Relaxed structures: Al0.6875Ga0.3125P0.625Sb0.375/AlP on GaAs(001)

Each layer is strained to the substrate's lattice, and an alloy is one quasirandom cell.

A superlattice of the two layers (Al42Ga6P37Sb11), relaxed in r2SCAN:
96
Lattice="7.9917 0 0 0 7.9917 0 0 0 33.0813" pbc="T T T"
Al 4.134 0.005 0.628
Al 4.135 3.994 0.63
Al 7.831 0.039 0.671
Al 7.833 3.961 0.675
Sb 2.006 0.044 2.108
P 5.962 0.035 2.12
Sb 2.009 3.958 2.113
P 5.963 3.965 2.123
Al 5.98 5.998 3.387
Ga 5.906 1.998 3.539
Al 1.988 6 3.657
Al 2.178 1.998 3.786
P 4.091 2.001 5.114
Sb 7.972 1.995 5.145
Sb 4.062 5.989 5.142
Sb 7.912 5.996 5.158
Ga 4.038 0.144 6.588
Al 4.028 3.836 6.606
Ga 7.979 0.006 6.766
Ga 7.973 3.988 6.76
P 2.062 0.044 7.984
P 5.953 0.041 7.992
P 2.052 3.945 7.985
P 5.952 3.949 7.991
Al 2.167 5.992 9.24
Ga 5.874 5.993 9.204
Al 5.98 1.996 9.331
Al 2.012 1.994 9.376
P 4.032 1.996 10.665
P 7.949 1.995 10.65
P 4.048 5.992 10.672
Sb 7.975 5.996 10.705
Al 4.119 0.008 11.974
Al 4.119 3.985 11.974
Al 7.834 0.185 12.142
Al 7.834 3.811 12.138
Sb 2.036 0.067 13.529
P 5.92 0.061 13.513
Sb 2.036 3.928 13.528
P 5.921 3.933 13.512
Al 5.971 5.993 14.744
Ga 5.843 1.998 14.958
Al 1.973 5.994 15.044
Al 2.207 1.998 15.239
Sb 7.942 1.998 16.51
Sb 4.064 5.993 16.518
Sb 7.881 5.993 16.525
P 4.094 1.998 16.605
Al 4.035 0.114 18.038
Al 4.035 3.882 18.038
Al 7.951 0.01 18.153
Al 7.951 3.986 18.153
P 2.024 0.022 19.361
P 5.962 0.022 19.443
P 2.023 3.974 19.361
P 5.962 3.975 19.443
Al 1.998 1.998 20.702
Al 2.024 5.994 20.66
Al 5.964 5.994 20.71
Al 5.985 1.998 20.754
P 0.008 1.999 22.016
P 3.98 1.999 22.03
P 0.009 5.994 21.966
P 3.981 5.994 22.018
Al 0.002 4.007 23.3
Al 3.988 3.999 23.32
Al 0.002 7.982 23.299
Al 3.988 7.99 23.32
P 1.99 4 24.612
P 5.995 4 24.612
P 1.99 7.989 24.612
P 5.995 7.989 24.612
Al 1.993 1.999 25.906
Al 5.993 1.999 25.919
Al 1.993 5.995 25.909
Al 5.992 5.995 25.922
P 0.007 1.999 27.216
P 3.983 1.999 27.219
P 0.007 5.995 27.216
P 3.982 5.995 27.214
Al 0.013 0 28.516
Al 0.013 3.998 28.516
Al 3.975 4.003 28.521
Al 3.975 7.988 28.522
P 5.994 4.004 29.779
P 5.994 7.987 29.78
P 1.989 4.003 29.862
P 1.99 7.987 29.862
Al 5.988 2 31.053
Al 6.006 5.995 31.081
Al 1.992 2 31.164
Al 1.981 5.995 31.192
P 4.046 2 32.403
P 7.928 2.001 32.408
P 4.05 5.995 32.417
P 7.932 5.995 32.476
